Relaxed point defects in MgO (Fm-3m)

Each is one defect in a periodic cell, named by the atoms that it adds and removes. Nearby atoms may have rearranged, and its site needn't be the most stable one. Unless it was free, the lattice is the bulk crystal's, which may come from another functional.

One interstitial B atom (BMg39O39, charge +1), loosely relaxed in r2SCAN:
79
Lattice="-6.3065 4.2043 6.3065 -6.3065 -6.3065 4.2043 6.3065 4.2043 6.3065" pbc="T T T"
O -2.088 -2.118 2.094
O -0.002 0.018 2.089
Mg -2.12 -0.031 2.156
B -3.482 2 3.812
Mg -4.192 -4.219 4.191
O -4.194 -2.151 4.216
Mg -2.054 -2.157 4.202
Mg -4.164 -0.166 4.24
O -1.955 -0.139 4.235
Mg 0.086 -0.094 4.191
O 0.161 2.079 4.191
Mg 2.157 2.082 4.197
Mg -1.666 1.956 4.496
Mg -6.183 -4.229 6.31
O -4.166 -4.233 6.275
O -6.322 -2.162 6.306
Mg -4.178 -2.139 6.311
O -2.099 -2.132 6.305
Mg -2.065 -0.056 6.319
Mg -6.306 -0.012 6.288
O -4.19 -0.022 6.288
O 0.031 0.008 6.3
O -6.281 2.096 6.267
Mg -4.125 2.075 6.326
O 2.138 2.095 6.32
O -4.196 4.166 6.26
Mg -2.082 4.186 6.299
O 0.029 4.177 6.281
Mg 2.116 4.174 6.28
O 4.195 4.227 6.344
O -1.977 2.078 6.415
Mg 0.11 2.094 6.409
O -8.39 -2.108 8.427
Mg -6.269 -2.097 8.388
O -4.185 -2.114 8.389
Mg -2.115 -2.094 8.395
Mg -8.401 -0.005 8.385
O -6.301 -0.013 8.365
Mg -4.203 -0.01 8.371
O -2.105 -0.005 8.389
Mg -0.015 0.004 8.403
Mg -6.293 2.093 8.378
O -4.19 2.096 8.381
Mg -2.075 2.091 8.424
Mg 2.123 2.085 8.424
Mg -4.177 4.183 8.382
O -2.097 4.178 8.411
Mg -0.01 4.193 8.412
O 2.08 4.193 8.422
O 0.031 2.086 8.454
O 1.623 6.646 10.006
Mg -6.363 -0.026 10.424
O -4.199 -0.02 10.412
Mg -2.113 -0.02 10.412
O -8.427 -0.026 10.462
O -2.099 2.046 10.532
O -6.267 2.051 10.47
Mg -4.191 2.113 10.461
Mg -0.008 2.073 10.528
O -4.172 4.19 10.474
Mg -2.105 4.17 10.512
O 0.01 4.2 10.515
O -2.13 6.299 10.516
Mg -0.176 6.305 10.502
O -0.034 -0.018 10.554
Mg -4.426 0.033 12.306
O -6.42 -0.028 12.479
O -4.224 2.171 12.521
Mg -8.422 -0.025 12.566
Mg -6.316 2.1 12.601
Mg -4.191 4.209 12.579
O -2.093 4.195 12.605
Mg -2.101 6.302 12.635
Mg -0.006 8.396 12.602
Mg -2.144 2.092 12.653
O -2.477 -0.012 12.964
O -6.375 2.159 14.72
Mg -4.246 2.246 14.691
O -4.212 4.224 14.71

One interstitial B atom (BMg39O39, charge -1, atomic moments summing to 1.2 μB), loosely relaxed in r2SCAN:
79
Lattice="-6.3065 4.2043 6.3065 -6.3065 -6.3065 4.2043 6.3065 4.2043 6.3065" pbc="T T T"
O -2.125 -2.139 2.133
O 0.029 -0.055 2.122
Mg -2.165 -0.141 2.162
Mg -4.197 -4.238 4.191
O -4.223 -2.145 4.236
Mg -2.13 -2.139 4.249
Mg -4.249 -0.046 4.232
Mg -0.034 -0.014 4.223
Mg 2.101 2.094 4.249
O -2.133 -0.102 4.306
Mg -2.16 2.048 4.341
O -4.308 2.064 4.298
O 0.03 2.093 4.264
O -4.185 -4.229 6.333
Mg -4.198 -2.096 6.33
O -2.116 -2.142 6.34
Mg -6.303 0.009 6.325
O -4.193 0.014 6.335
Mg -2.121 -0.034 6.342
O -0.026 -0.015 6.325
O -6.348 2.087 6.34
Mg -4.244 2.088 6.336
O -2.116 2.089 6.339
Mg -0.011 2.087 6.333
O 2.084 2.081 6.339
O 4.187 4.142 6.282
Mg -6.316 4.192 6.315
O -4.194 4.165 6.318
Mg -2.115 4.204 6.318
O -0.022 4.184 6.323
Mg 2.08 4.181 6.348
Mg -6.171 -4.278 6.381
O -6.164 -1.959 6.414
Mg -2.115 -2.152 8.413
Mg -6.316 -2.11 8.418
O -4.196 -2.122 8.449
Mg -8.422 0.003 8.434
O -6.336 0.012 8.44
Mg -4.25 -0.019 8.405
O -2.128 -0.038 8.393
Mg 0.009 -0.039 8.397
Mg -6.315 2.084 8.434
O -4.237 2.079 8.398
Mg -2.128 2.099 8.396
O -0.043 2.054 8.416
Mg -0.048 4.138 8.447
O 1.993 4.099 8.442
Mg -4.201 4.164 8.42
O -2.123 4.217 8.383
O -8.423 -2.069 8.459
Mg 2.039 2.055 8.455
Mg -2.179 -0.079 10.375
O 0.145 -0.112 10.361
O -2.213 2.241 10.362
O -8.422 -0.006 10.529
Mg -6.331 -0.021 10.516
O -4.265 -0.023 10.479
O -6.331 2.082 10.534
Mg -4.22 2.092 10.514
O -4.24 4.216 10.524
Mg -2.127 4.206 10.497
O -0.039 4.185 10.536
O -2.124 6.275 10.523
Mg -0.041 6.277 10.548
Mg -0.115 1.982 10.626
O -1.423 0.67 11.931
Mg -8.426 -0.023 12.623
O -6.353 -0.029 12.625
Mg -6.329 2.088 12.624
O -4.263 2.133 12.616
Mg -4.241 4.206 12.616
O -2.126 4.225 12.626
Mg -2.127 6.285 12.633
Mg -4.351 -0.06 12.668
B -2.217 -0.111 12.722
Mg -2.175 2.235 12.678
O -6.332 2.053 14.7
Mg -4.225 2.064 14.723
O -4.187 4.183 14.69

One interstitial B atom (BMg39O39, charge -3), loosely relaxed in r2SCAN:
79
Lattice="-6.3065 4.2043 6.3065 -6.3065 -6.3065 4.2043 6.3065 4.2043 6.3065" pbc="T T T"
O -2.124 -2.123 2.145
Mg -2.211 -0.046 2.213
O 0.193 -0.24 2.302
Mg -4.198 -4.19 4.209
O -4.167 -2.069 4.226
Mg -4.199 0.042 4.201
Mg -0.014 -0.015 4.238
Mg -2.131 2.106 4.245
Mg -2.106 -2.12 4.25
O -4.337 2.142 4.333
O 0.114 2.089 4.331
Mg 2.117 2.09 4.252
O -2.104 -0.126 4.35
O 4.01 3.953 6.112
O -4.211 -4.203 6.335
Mg -4.204 -2.081 6.303
O -6.203 -1.99 6.301
Mg -6.311 0.011 6.308
O -4.207 0.028 6.326
Mg -2.124 -0.003 6.342
O -0.042 -0.004 6.343
O 2.065 2.034 6.342
Mg -4.271 2.137 6.347
O -2.13 2.111 6.318
Mg -0.008 2.1 6.326
Mg -2.136 4.216 6.328
O -0.041 4.204 6.313
Mg 2.075 4.186 6.319
Mg -6.285 -4.102 6.429
O -2.124 -2.137 6.359
O -6.361 2.081 6.357
O -4.231 4.223 6.357
Mg -6.365 -2.125 8.398
O -4.257 -2.112 8.372
Mg -2.146 -2.131 8.415
Mg -8.433 0.011 8.427
O -6.358 -0.003 8.406
Mg -4.249 -0.024 8.392
O -2.135 -0.01 8.408
Mg -0.011 0.003 8.401
O -4.179 2.048 8.409
Mg -2.117 2.103 8.386
O -0.048 2.117 8.363
Mg 2.056 2.066 8.433
O 1.963 4.069 8.418
O -2.124 4.217 8.388
Mg -0.034 4.186 8.421
O -8.465 -2 8.532
Mg -6.305 2.061 8.456
Mg -4.206 4.174 8.453
O 0.216 0.174 10.294
O -4.343 -0.026 10.39
O -2.11 2.204 10.386
Mg -6.339 -0.022 10.52
Mg -2.237 0.104 10.483
Mg -0.009 2.104 10.515
Mg -2.112 4.194 10.509
O -0.02 4.215 10.521
O -2.116 6.237 10.479
O -8.428 0.016 10.557
O -6.33 2.036 10.584
Mg -4.215 2.071 10.561
O -4.177 4.184 10.568
Mg -0.044 6.328 10.572
Mg -0.157 -1.969 10.666
O -1.257 -0.851 11.758
Mg -8.433 -0.016 12.636
O -6.342 -0.018 12.64
Mg -4.255 0.001 12.649
Mg -2.135 2.121 12.64
Mg -4.232 4.195 12.633
O -2.107 4.196 12.621
Mg -2.14 6.261 12.634
B -2.151 0.018 12.653
Mg -6.344 2.097 12.652
O -4.336 2.188 12.672
O -6.364 2.108 14.746
O -4.176 4.213 14.692
Mg -4.254 2.113 14.759

One interstitial B atom (BMg39O39, charge -2, atomic moments summing to 0.6 μB), loosely relaxed in r2SCAN:
79
Lattice="-6.3065 4.2043 6.3065 -6.3065 -6.3065 4.2043 6.3065 4.2043 6.3065" pbc="T T T"
O -2.128 -2.127 2.133
Mg -2.153 -0.093 2.117
O 0.067 -0.087 2.122
Mg -4.198 -4.24 4.197
O -4.226 -2.147 4.242
Mg -2.13 -2.12 4.242
Mg -4.255 -0.05 4.238
Mg -0.039 -0.004 4.212
Mg 2.092 2.094 4.24
O -2.137 -0.089 4.296
O -4.331 2.048 4.315
Mg -2.165 2.09 4.287
O 0.046 2.092 4.281
O 4.195 4.062 6.211
O -4.198 -4.228 6.328
Mg -4.197 -2.102 6.336
O -2.114 -2.14 6.338
Mg -6.307 -0.002 6.335
O -4.182 0.011 6.342
Mg -2.12 -0.024 6.334
O -0.037 -0.011 6.326
O -6.349 2.067 6.34
Mg -4.24 2.079 6.333
O -2.114 2.089 6.326
Mg -0.013 2.088 6.33
O 2.084 2.073 6.343
Mg -6.313 4.166 6.317
O -4.188 4.153 6.32
Mg -2.111 4.211 6.327
O -0.014 4.186 6.335
Mg -6.227 -4.284 6.36
Mg 2.09 4.177 6.36
O -6.127 -1.94 6.465
Mg -2.111 -2.165 8.401
Mg -6.313 -2.11 8.435
O -2.123 -0.051 8.405
Mg -8.42 0.022 8.45
Mg -4.241 -0.024 8.414
Mg 0.004 -0.045 8.403
O -0.05 2.046 8.412
Mg -6.313 2.084 8.437
O -4.242 2.068 8.382
Mg -2.134 2.088 8.384
Mg -4.198 4.161 8.423
O -2.12 4.236 8.363
O -4.187 -2.127 8.459
O -8.417 -1.993 8.532
O -6.333 0.027 8.453
Mg 2.03 2.057 8.465
Mg -0.049 4.136 8.456
O 1.978 4.087 8.459
O 0.168 -0.168 10.349
O -2.262 2.3 10.288
Mg -2.177 -0.17 10.434
O -8.421 0.019 10.546
Mg -6.324 -0.017 10.527
O -4.279 -0.023 10.467
O -6.333 2.087 10.536
Mg -4.21 2.091 10.517
O -4.253 4.23 10.527
Mg -2.14 4.205 10.5
O -0.051 4.176 10.546
O -2.125 6.257 10.503
Mg -0.041 6.267 10.543
Mg -0.19 1.958 10.658
O -1.389 0.814 11.816
Mg -8.425 -0.021 12.619
O -6.334 -0.029 12.628
Mg -6.326 2.088 12.62
O -4.293 2.164 12.618
Mg -4.245 4.206 12.615
O -2.129 4.205 12.637
Mg -2.129 6.262 12.629
Mg -4.283 -0.057 12.678
B -2.163 -0.06 12.669
Mg -2.206 2.175 12.781
O -6.327 2.041 14.689
Mg -4.222 2.057 14.73
O -4.189 4.191 14.692

One interstitial B atom (BMg39O39, charge +2, atomic moments summing to 0.7 μB), loosely relaxed in r2SCAN:
79
Lattice="-6.3065 4.2043 6.3065 -6.3065 -6.3065 4.2043 6.3065 4.2043 6.3065" pbc="T T T"
Mg -2.108 -0.145 1.951
O -2.105 -2.13 2.083
O -0.023 -0.009 2.093
B -2.739 1.47 3.571
O -2.299 0.111 4.012
O -4.095 1.916 4.011
Mg -4.231 -4.211 4.193
O -4.229 -2.138 4.198
Mg -2.129 -2.145 4.184
Mg -4.361 -0.148 4.19
Mg 0.043 0.012 4.18
O 0.138 2.108 4.207
Mg 2.144 2.092 4.194
Mg -1.574 2.625 4.727
O -0.058 4.152 6.243
Mg -6.265 -4.238 6.318
O -4.201 -4.223 6.285
O -6.342 -2.142 6.311
Mg -4.198 -2.124 6.29
O -2.115 -2.066 6.264
Mg -6.328 0.008 6.288
O -4.212 -0.002 6.269
Mg -2.125 0.016 6.342
O -0.036 0.006 6.269
O -6.281 2.094 6.256
Mg -4.192 2.081 6.34
O 2.125 2.078 6.308
O -4.196 4.169 6.266
Mg 2.09 4.171 6.269
Mg 0.123 2.048 6.437
O -2.095 2.11 6.442
O 2.039 4.151 8.349
O -4.177 -2.089 8.381
Mg -2.101 -2.105 8.387
O -8.401 -1.97 8.411
Mg -6.177 -1.973 8.352
Mg -8.421 0.03 8.388
O -6.294 0.031 8.384
Mg -4.19 0.015 8.392
O -2.102 -0.016 8.407
Mg -0.014 -0.028 8.413
Mg -6.296 2.098 8.397
O -4.213 2.098 8.413
O -0.008 2.072 8.445
Mg 2.092 2.068 8.408
Mg -4.21 4.188 8.417
O -2.115 4.205 8.437
Mg -0.037 4.172 8.395
Mg -2.11 2.092 8.455
O -2.103 -2.124 10.471
O -8.426 0.02 10.509
Mg -6.346 0.01 10.469
O -4.238 -0.021 10.472
Mg -2.132 -0.043 10.456
O -0.043 -0.038 10.538
O -2.125 2.041 10.548
Mg -0.045 2.047 10.522
O -6.351 2.132 10.497
Mg -4.223 2.1 10.497
O -4.201 4.183 10.507
Mg -2.122 4.188 10.507
O -0.044 4.181 10.502
O -2.109 6.31 10.488
Mg -0.065 6.284 10.475
Mg -8.457 -1.978 10.639
Mg -4.362 -0.017 12.461
Mg -8.43 0.017 12.615
O -6.353 -0.014 12.581
Mg -6.335 2.115 12.589
O -4.219 2.067 12.602
Mg -2.132 2.134 12.625
Mg -4.202 4.185 12.595
O -2.109 4.205 12.593
Mg -2.105 6.277 12.568
Mg 0.012 8.384 12.583
O -2.296 -0.191 12.725
O -6.281 2.064 14.687
Mg -4.194 2.136 14.679
O -4.234 4.199 14.702
